Relaxed surfaces of ZnSnAl2N4 (P-42m)

Miller indices refer to the conventional cell with roughly a = 4.5 Å, c = 4.6 Å. A slab's termination, or an adsorbate's site, needn't be the most stable one. Unless it was free, the lattice is the bulk crystal's, which may come from another functional.

A (110) slab (8 Al, 16 N, 4 Sn and 4 Zn atoms), relaxed in r2SCAN with the first 16 atoms held:
32
Lattice="4.5859 0 0 0 6.4231 0 0 0 25.5356" pbc="T T F"
N 1.269 0 10.382
Al 2.293 1.606 10.367
N 1.269 3.212 10.352
Al 2.293 4.817 10.367
Zn 0 0 11.973
N 3.317 1.591 11.973
Sn 0 3.212 11.973
N 3.317 4.833 11.973
N 1.269 0 13.563
Al 2.293 1.606 13.578
N 1.269 3.212 13.594
Al 2.293 4.817 13.578
Sn 0 0 15.184
N 3.317 1.621 15.184
Zn 0 3.212 15.184
N 3.317 4.802 15.184
N 1.334 0 7.147
N 1.309 3.212 7.067
Al 2.09 1.651 7.375
Al 2.09 4.772 7.375
Zn 0.018 3.212 8.632
Sn 4.578 0 8.728
N 3.343 1.631 8.766
N 3.343 4.792 8.766
N 1.28 0 16.825
Al 2.302 1.596 16.822
N 1.303 3.212 16.807
Al 2.302 4.827 16.822
Zn 4.418 0 18.229
Sn 4.426 3.212 18.249
N 3.358 1.568 18.358
N 3.358 4.855 18.358

A (101) slab (16 Al, 32 N, 8 Sn and 8 Zn atoms), relaxed in r2SCAN:
64
Lattice="6.4543 0 0 0 9.0836 0 0 0 27.1881" pbc="T T F"
N 6.429 4.957 6.809
Sn 4.934 6.465 6.922
Al 1.166 6.315 7.156
N 0.122 7.792 7.217
Al 0.046 9.002 8.621
N 1.631 0.857 8.74
Al 6.403 4.586 8.688
N 1.644 5.559 8.778
Zn 3.374 0.205 8.904
N 5.04 1.008 8.913
N 4.882 5.683 8.937
Zn 3.306 4.624 9.07
N 6.408 3.38 10.16
Sn 1.628 2.175 10.28
Al 4.915 2.209 10.32
N 6.408 7.923 10.288
Sn 1.664 6.848 10.392
Al 4.894 6.833 10.392
N 3.358 3.312 10.478
N 3.382 7.986 10.477
N 4.837 1.116 11.9
Zn 0.066 4.517 11.914
N 4.809 5.633 11.887
Al 3.285 0.029 12.023
Al 3.278 4.495 12.005
Zn 0.064 9.068 11.959
N 1.739 1.126 12.077
N 1.762 5.647 12.072
N 3.21 3.389 13.537
N 3.211 7.958 13.541
Al 1.686 2.254 13.586
Sn 4.925 2.255 13.6
N 0.172 3.417 13.647
Al 1.697 6.796 13.602
Sn 4.913 6.796 13.588
N 0.173 7.931 13.651
N 1.621 1.105 15.116
N 1.644 5.667 15.111
Zn 3.319 4.526 15.229
Al 0.098 4.571 15.165
Al 0.105 9.036 15.183
N 5.028 1.092 15.301
N 5.001 5.658 15.288
Zn 3.317 9.059 15.274
N 0.001 3.444 16.711
N 0.025 7.854 16.71
Sn 1.719 2.307 16.796
Al 4.944 2.292 16.797
N 3.429 3.381 16.9
Sn 1.755 6.717 16.908
Al 4.923 6.751 16.868
N 3.429 7.922 17.028
Zn 0.077 0.082 18.118
N 4.955 1.141 18.251
Zn 0.009 4.747 18.284
N 4.797 5.55 18.276
N 1.739 1.017 18.411
N 1.752 5.399 18.448
Al 3.434 0.045 18.5
Al 3.337 4.46 18.567
Al 2.217 1.773 20.032
N 3.261 3.25 19.971
Sn 4.903 1.923 20.266
N 3.409 0.415 20.379

A (111) slab (16 Al, 32 N, 8 Sn and 8 Zn atoms), relaxed in r2SCAN with the first 24 atoms held:
64
Lattice="6.4231 0 0 0 11.1972 0 0 0 24.8025" pbc="T T F"
Zn 0 0.072 10.498
Sn 3.212 0.072 10.498
Al 1.606 2.871 10.498
Al 4.817 2.871 10.498
Sn 0 5.67 10.498
Zn 3.212 5.67 10.498
Al 1.606 8.47 10.498
Al 4.817 8.47 10.498
N 1.591 2.789 12.401
N 4.833 2.789 12.401
N 1.621 8.388 12.401
N 4.802 8.388 12.401
N 0 0.199 12.529
N 3.212 5.797 12.529
N 3.212 0.181 12.554
N 0 5.78 12.554
Al 1.606 1.029 13.129
Al 4.817 1.029 13.129
Zn 0 3.828 13.129
Sn 3.212 3.828 13.129
Al 1.606 6.628 13.129
Al 4.817 6.628 13.129
Sn 0 9.427 13.129
Zn 3.212 9.427 13.129
Zn 3.212 2.016 7.182
N 0 9.611 7.215
N 1.662 0.941 7.34
N 4.761 0.941 7.34
N 3.212 3.964 7.253
N 0 3.989 7.409
N 3.212 9.514 7.408
Sn 3.212 7.57 7.735
Sn 0 1.919 7.801
Al 1.617 10.37 7.783
Al 4.806 10.37 7.783
Al 1.663 4.411 7.96
Al 4.76 4.411 7.96
Zn 0 8.074 8.115
N 1.635 4.658 9.849
N 4.788 4.658 9.849
N 1.573 10.216 9.853
N 4.85 10.216 9.853
N 0 2.055 9.996
N 0 7.613 9.953
N 3.212 7.611 9.961
N 3.212 2.065 10.094
N 1.585 0.961 15.076
N 4.838 0.961 15.076
N 1.624 6.554 15.064
N 4.799 6.554 15.064
N 0 3.871 15.424
N 3.212 3.911 15.394
N 0 9.507 15.389
N 3.212 9.457 15.404
Zn 3.212 1.926 15.508
Al 1.569 4.782 15.491
Al 4.854 4.782 15.491
Zn 0 7.526 15.506
Al 1.645 10.386 15.494
Al 4.779 10.386 15.494
Sn 0 1.85 16.3
Sn 3.212 7.445 16.287
N 0.547 9.733 19.582
N 5.876 9.733 19.582

A (221) slab (28 Al, 56 N, 14 Sn and 14 Zn atoms), relaxed in r2SCAN with the first 44 atoms held:
112
Lattice="6.4231 0 0 0 19.4356 0 0 0 24.8888" pbc="T T F"
N 0 5 10.576
N 3.212 4.99 10.605
N 0 14.708 10.605
N 3.212 14.718 10.576
Al 1.606 5.962 10.929
Al 4.817 5.962 10.929
Al 1.606 15.679 10.929
Al 4.817 15.679 10.929
N 1.621 2.069 11.267
N 4.802 2.069 11.267
N 1.591 11.787 11.267
N 4.833 11.787 11.267
Sn 0 3.267 11.687
Zn 3.212 3.267 11.687
Zn 0 12.985 11.687
Sn 3.212 12.985 11.687
N 0 9.328 12.092
N 3.212 9.318 12.12
N 0 19.036 12.12
N 3.212 19.046 12.092
Al 1.606 0.572 12.444
Al 4.817 0.572 12.444
Al 1.606 10.29 12.444
Al 4.817 10.29 12.444
N 1.621 6.398 12.783
N 4.802 6.398 12.783
N 1.591 16.115 12.783
N 4.833 16.115 12.783
Sn 0 7.595 13.202
Zn 3.212 7.595 13.202
Zn 0 17.313 13.202
Sn 3.212 17.313 13.202
N 0 3.929 13.636
N 3.212 3.939 13.607
N 3.212 13.646 13.636
N 0 13.656 13.607
Al 1.606 4.9 13.96
Al 4.817 4.9 13.96
Al 1.606 14.618 13.96
Al 4.817 14.618 13.96
N 1.591 1.008 14.298
N 4.833 1.008 14.298
N 1.621 10.726 14.298
N 4.802 10.726 14.298
Sn 3.212 1.595 7.04
N 3.212 15.884 7.447
Zn 0 2.192 7.543
N 0 6.199 7.509
N 3.212 6.199 7.559
N 0 15.834 7.614
Zn 3.212 13.973 8.032
Al 1.565 6.864 8.063
Al 4.858 6.864 8.063
Al 1.645 16.412 8.06
Al 4.778 16.412 8.06
N 1.676 3.032 8.201
N 4.747 3.032 8.201
N 1.665 12.89 8.332
N 4.758 12.89 8.332
Sn 3.212 4.419 8.565
Zn 0 4.558 8.563
Sn 0 13.971 8.598
N 3.212 0.72 8.988
N 0 0.784 9.016
N 3.212 10.387 9.03
N 0 10.436 9.176
Al 1.615 11.332 9.329
Al 4.808 11.332 9.329
Al 1.656 1.581 9.507
Al 4.767 1.581 9.507
N 1.594 7.468 9.81
N 4.829 7.468 9.81
N 1.635 17.229 9.762
N 4.789 17.229 9.762
Zn 0 8.743 10.037
Sn 3.212 8.737 10.108
Sn 0 18.375 10.122
Zn 3.212 18.392 10.086
Sn 0 11.94 14.729
Zn 0 2.121 14.814
Sn 3.212 2.149 14.751
Zn 3.212 11.958 14.817
N 0 17.916 15.104
Al 1.65 9.176 15.228
Al 4.773 9.176 15.228
N 3.212 17.984 15.178
N 3.212 8.246 15.347
N 0 8.285 15.314
Al 1.537 18.915 15.511
Al 4.886 18.915 15.511
N 1.618 5.383 15.811
N 4.805 5.383 15.811
N 1.595 15.087 15.828
N 4.828 15.087 15.828
Zn 0 6.404 16.002
Zn 3.212 16.172 15.965
Sn 0 16.364 16.573
N 3.212 2.964 16.685
Al 1.574 3.74 16.675
Al 4.849 3.74 16.675
Sn 3.212 6.521 16.745
N 0 12.613 16.678
Al 1.647 13.451 16.692
Al 4.776 13.451 16.692
N 0 2.881 16.796
N 3.212 12.583 16.751
N 1.483 19.385 17.277
N 4.94 19.385 17.277
Zn 3.212 0.156 17.696
Sn 0 0.97 18.28
N 2.665 9.944 19.155
N 3.758 9.944 19.155

A (221) slab (28 Al, 56 N, 14 Sn and 14 Zn atoms), relaxed in r2SCAN with the first 44 atoms held:
112
Lattice="6.4231 0 0 0 19.4356 0 0 0 24.8888" pbc="T T F"
N 0 5 10.576
N 3.212 4.99 10.605
N 0 14.708 10.605
N 3.212 14.718 10.576
Al 1.606 5.962 10.929
Al 4.817 5.962 10.929
Al 1.606 15.679 10.929
Al 4.817 15.679 10.929
N 1.621 2.069 11.267
N 4.802 2.069 11.267
N 1.591 11.787 11.267
N 4.833 11.787 11.267
Sn 0 3.267 11.687
Zn 3.212 3.267 11.687
Zn 0 12.985 11.687
Sn 3.212 12.985 11.687
N 0 9.328 12.092
N 3.212 9.318 12.12
N 0 19.036 12.12
N 3.212 19.046 12.092
Al 1.606 0.572 12.444
Al 4.817 0.572 12.444
Al 1.606 10.29 12.444
Al 4.817 10.29 12.444
N 1.621 6.398 12.783
N 4.802 6.398 12.783
N 1.591 16.115 12.783
N 4.833 16.115 12.783
Sn 0 7.595 13.202
Zn 3.212 7.595 13.202
Zn 0 17.313 13.202
Sn 3.212 17.313 13.202
N 0 3.929 13.636
N 3.212 3.939 13.607
N 3.212 13.646 13.636
N 0 13.656 13.607
Al 1.606 4.9 13.96
Al 4.817 4.9 13.96
Al 1.606 14.618 13.96
Al 4.817 14.618 13.96
N 1.591 1.008 14.298
N 4.833 1.008 14.298
N 1.621 10.726 14.298
N 4.802 10.726 14.298
Sn 3.212 1.588 7.036
Zn 0 2.163 7.518
N 0 6.191 7.513
N 3.212 15.896 7.451
N 3.212 6.192 7.562
N 0 15.842 7.611
Al 1.565 6.855 8.065
Al 4.859 6.855 8.065
Zn 3.212 13.992 8.08
Al 1.644 16.421 8.059
Al 4.779 16.421 8.059
N 1.665 3.035 8.207
N 4.758 3.035 8.207
N 1.667 12.902 8.355
N 4.757 12.902 8.355
Sn 3.212 4.411 8.565
Zn 0 4.537 8.554
Sn 0 13.976 8.591
N 3.212 0.723 8.989
N 0 0.78 9.019
N 3.212 10.391 9.031
N 0 10.438 9.18
Al 1.615 11.336 9.331
Al 4.808 11.336 9.331
Al 1.654 1.585 9.504
Al 4.769 1.585 9.504
N 1.594 7.469 9.81
N 4.829 7.469 9.81
N 1.635 17.229 9.765
N 4.788 17.229 9.765
Zn 0 8.741 10.034
Sn 3.212 8.738 10.106
Sn 0 18.375 10.123
Zn 3.212 18.396 10.083
Sn 3.212 2.149 14.75
Sn 0 11.94 14.728
Zn 0 2.121 14.809
Zn 3.212 11.957 14.817
N 0 17.907 15.115
Al 1.65 9.178 15.229
Al 4.773 9.178 15.229
N 3.212 17.982 15.181
N 0 8.287 15.315
N 3.212 8.248 15.35
Al 1.536 18.912 15.512
Al 4.887 18.912 15.512
N 1.618 5.387 15.81
N 4.805 5.387 15.81
N 1.596 15.08 15.823
N 4.827 15.08 15.823
Zn 0 6.408 16.002
Zn 3.212 16.165 15.964
Sn 0 16.344 16.592
N 3.212 2.965 16.689
Al 1.577 3.749 16.676
Al 4.846 3.749 16.676
Sn 3.212 6.526 16.745
N 0 12.609 16.679
Al 1.648 13.447 16.691
Al 4.775 13.447 16.691
N 0 2.895 16.806
N 3.212 12.576 16.752
N 1.488 19.43 17.263
N 4.935 19.43 17.263
Zn 3.212 0.237 17.68
Sn 0 0.998 18.243
N 2.665 9.944 19.163
N 3.758 9.944 19.163

A (212) slab (14 Al, 28 N, 7 Sn and 7 Zn atoms), relaxed in r2SCAN with the first 21 atoms held:
56
Lattice="6.4543 0 0 -3.196 9.6398 0 0 0 24.6202" pbc="T T F"
N 0.172 1.667 10.329
Al 1.692 0.561 10.638
Sn 4.919 0.561 10.638
N 1.628 4.269 10.934
N 5.014 4.332 11.11
Al 0.094 3.241 11.399
Zn 3.321 3.241 11.399
N 0.015 6.975 11.701
N 3.431 7.027 11.849
Al -1.504 5.921 12.159
Sn 1.723 5.921 12.159
N -1.568 9.629 12.454
N 5.014 0.052 12.631
Zn 0.125 8.601 12.919
Al 3.352 8.601 12.919
N 0.015 2.695 13.222
N 3.431 2.747 13.369
Sn 1.723 1.641 13.679
Al 4.95 1.641 13.679
N -1.568 5.35 13.975
N 1.818 5.412 14.151
N -0.062 0.351 7.096
N 3.358 0.567 7.298
Sn -1.539 9.27 7.668
Al 1.671 9.348 7.765
Zn 0.099 2.209 7.999
N 4.837 3.031 8.1
N 1.738 3.178 8.21
Al 3.261 2.157 8.361
N 0.172 5.946 8.826
N 3.202 5.828 8.864
Sn -1.512 4.828 9.022
Al 1.659 4.839 9.065
N 1.622 8.525 9.432
N -1.446 8.592 9.615
Al 0.082 7.476 9.845
Zn 3.328 7.486 9.833
N 3.199 1.584 10.237
Zn 0.094 4.318 14.439
Al 3.376 4.324 14.436
N 3.274 8.051 14.763
N 0.202 8.092 14.93
Sn -1.501 6.967 15.285
Al 1.747 6.994 15.265
N 4.892 1.114 15.529
Zn 0.063 0.085 15.734
Al 3.4 0.096 15.682
N 1.805 1.07 15.799
N 3.303 3.734 16.254
Al 1.756 2.837 16.444
N 0.177 3.691 16.592
N 1.653 6.448 17.006
Sn 4.868 2.581 17.19
Al 0.186 5.466 17.181
Zn 3.286 5.541 17.242
N -1.412 6.285 17.196

A (110) slab (16 Al, 32 N, 8 Sn and 8 Zn atoms), relaxed in r2SCAN:
64
Lattice="6.4231 0 0 0 9.1718 0 0 0 27.1566" pbc="T T F"
N 3.212 7.831 7.08
N 0 7.833 7.164
Al 1.634 7.12 7.415
Al 4.789 7.12 7.415
Zn 3.212 0.29 8.262
Sn 0 0.15 8.639
N 1.607 5.751 8.722
N 4.816 5.751 8.722
N 1.641 1.284 8.804
N 4.782 1.284 8.804
Sn 0 4.494 8.841
Zn 3.212 4.681 8.988
N 3.212 7.798 10.335
N 0 7.894 10.309
Al 1.627 2.232 10.359
Al 4.796 2.232 10.359
N 0 3.274 10.438
N 3.212 3.315 10.369
Al 1.584 6.89 10.403
Al 4.839 6.89 10.403
Sn 3.212 9.125 11.895
Zn 0 9.153 11.91
N 1.602 1.24 11.988
N 4.821 1.24 11.988
Zn 0 4.558 12.038
Sn 3.212 4.571 12.022
N 1.574 5.816 11.974
N 4.849 5.816 11.974
N 0 7.882 13.535
Al 1.612 2.264 13.58
Al 4.811 2.264 13.58
N 0 3.284 13.589
N 3.212 3.296 13.622
Al 1.6 6.85 13.576
Al 4.823 6.85 13.576
N 3.212 7.87 13.567
Zn 3.212 9.144 15.119
Sn 0 9.157 15.135
N 1.638 1.23 15.183
N 4.785 1.23 15.183
Zn 3.212 4.567 15.246
N 1.61 5.826 15.168
N 4.814 5.826 15.168
Sn 0 4.539 15.261
N 3.212 7.86 16.719
Al 1.628 2.304 16.754
Al 4.795 2.304 16.754
N 0 3.212 16.822
N 3.212 3.308 16.848
Al 1.585 6.818 16.798
Al 4.839 6.818 16.798
N 0 7.901 16.788
Zn 0 0.096 18.169
Sn 3.212 9.08 18.315
N 1.604 1.165 18.434
N 4.819 1.165 18.434
N 1.571 5.87 18.353
N 4.852 5.87 18.353
Sn 3.212 4.736 18.518
Zn 0 4.876 18.894
Al 1.578 2.534 19.741
Al 4.846 2.534 19.741
N 3.212 3.247 19.992
N 0 3.245 20.077
